Relaxed crystal structures

Be3V2O8 (P-4), relaxed in r2SCAN:
{"group": "P-4", "cell": {"a": 4.058, "c": 8.081}, "sites": [["Be", "1a", 0, 0, 0], ["Be", "1c", 0.5, 0.5, 0], ["Be", "1b", 0, 0, 0.5], ["V", "2g", 0, 0.5, 0.2537], ["O", "4h", 0.2346, 0.2714, 0.1066], ["O", "4h", 0.7954, 0.2408, 0.374]]}

Mg7Mn3V3O13 (R3), relaxed in r2SCAN:
{"group": "R3", "cell": {"a": 10.911, "c": 7.393}, "sites": [["Mg", "3a", 0, 0, 0], ["Mg", "9b", 0.075, 0.3076, -0.0044], ["Mn", "9b", 0.9264, 0.6912, -0.0039], ["V", "9b", 0.1546, 0.617, -0.0006], ["Mg", "9b", 0.846, 0.3825, -0.0009], ["O", "3a", 0, 0, 0.5064], ["O", "9b", 0.0735, 0.3092, 0.4948], ["O", "9b", 0.9125, 0.6948, 0.4987], ["O", "9b", 0.1577, 0.6128, 0.4983], ["O", "9b", 0.8448, 0.3806, 0.4974]]}

Li2GeV2O8 (P-4), relaxed in r2SCAN:
{"group": "P-4", "cell": {"a": 4.725, "c": 8.069}, "sites": [["Li", "1a", 0, 0, 0], ["Li", "1c", 0.5, 0.5, 0], ["Ge", "1b", 0, 0, 0.5], ["V", "2g", 0, 0.5, 0.2492], ["O", "4h", 0.2134, 0.3135, 0.1292], ["O", "4h", 0.8215, 0.2517, 0.3787]]}

Be3V2O8 (C2), relaxed in r2SCAN:
{"group": "I2", "cell": {"a": 6.196, "b": 6.41, "c": 6.363, "beta": 88.29}, "sites": [["Be", "2b", 0.5, 0.375, 0], ["Be", "4c", 0.751, 0.2362, 0.629], ["V", "4c", 0.8755, 0.4885, 0.2543], ["O", "4c", 0.0389, 0.2839, 0.2321], ["O", "4c", 0.0331, 0.717, 0.289], ["O", "4c", 0.7302, 0.4387, 0.4708], ["O", "4c", 0.7158, 0.5237, 0.024]]}

Be3V2O8 (C2), relaxed in HSEsol:
{"group": "I2", "cell": {"a": 6.146, "b": 6.367, "c": 6.318, "beta": 88.27}, "sites": [["Be", "2b", 0.5, 0.375, 0], ["Be", "4c", 0.751, 0.236, 0.6286], ["V", "4c", 0.8756, 0.4888, 0.2545], ["O", "4c", 0.0387, 0.286, 0.2323], ["O", "4c", 0.0328, 0.7163, 0.2891], ["O", "4c", 0.7306, 0.4389, 0.4694], ["O", "4c", 0.7161, 0.5241, 0.0251]]}

Be3V2O8 (R3), relaxed in r2SCAN:
{"group": "R3", "cell": {"a": 12.959, "c": 8.57}, "sites": [["V", "9b", 0.1955, 0.9828, 0.75], ["V", "9b", 0.8046, 0.0167, 0.2478], ["Be", "9b", 0.1932, 0.9847, 0.4157], ["Be", "9b", 0.8096, 0.0157, 0.5823], ["Be", "9b", 0.7996, 0.0146, 0.9091], ["O", "9b", 0.202, 0.1234, 0.7506], ["O", "9b", 0.3357, 0.0144, 0.7464], ["O", "9b", 0.1233, 0.8911, 0.8978], ["O", "9b", 0.1197, 0.913, 0.576], ["O", "9b", 0.7921, 0.8842, 0.2674], ["O", "9b", 0.6566, 0.9917, 0.2453], ["O", "9b", 0.8645, 0.0716, 0.0732], ["O", "9b", 0.8821, 0.0914, 0.4229]]}

Be3V2O8 (C2), relaxed in r2SCAN:
{"group": "C2", "cell": {"a": 9.226, "b": 4.437, "c": 6.752, "beta": 104.2}, "sites": [["Be", "2a", 0, 0.92, 0], ["Be", "4c", 0.1169, 0.4847, 0.2524], ["V", "4c", 0.3046, 0.0033, 0.2506], ["O", "4c", 0.1192, 0.1446, 0.1599], ["O", "4c", 0.9572, 0.6508, 0.1599], ["O", "4c", 0.7676, 0.1389, 0.196], ["O", "4c", 0.3498, 0.0205, 0.5017]]}

ZnBe2V2O8 (P-3), relaxed in r2SCAN:
{"group": "P-3", "cell": {"a": 4.911, "c": 6.854}, "sites": [["Zn", "1a", 0, 0, 0], ["V", "2d", "1/3", "2/3", 0.2655], ["Be", "2d", "1/3", "2/3", 0.7413], ["O", "2d", "1/3", "2/3", 0.5065], ["O", "6g", 0.3565, 0.3455, 0.182]]}
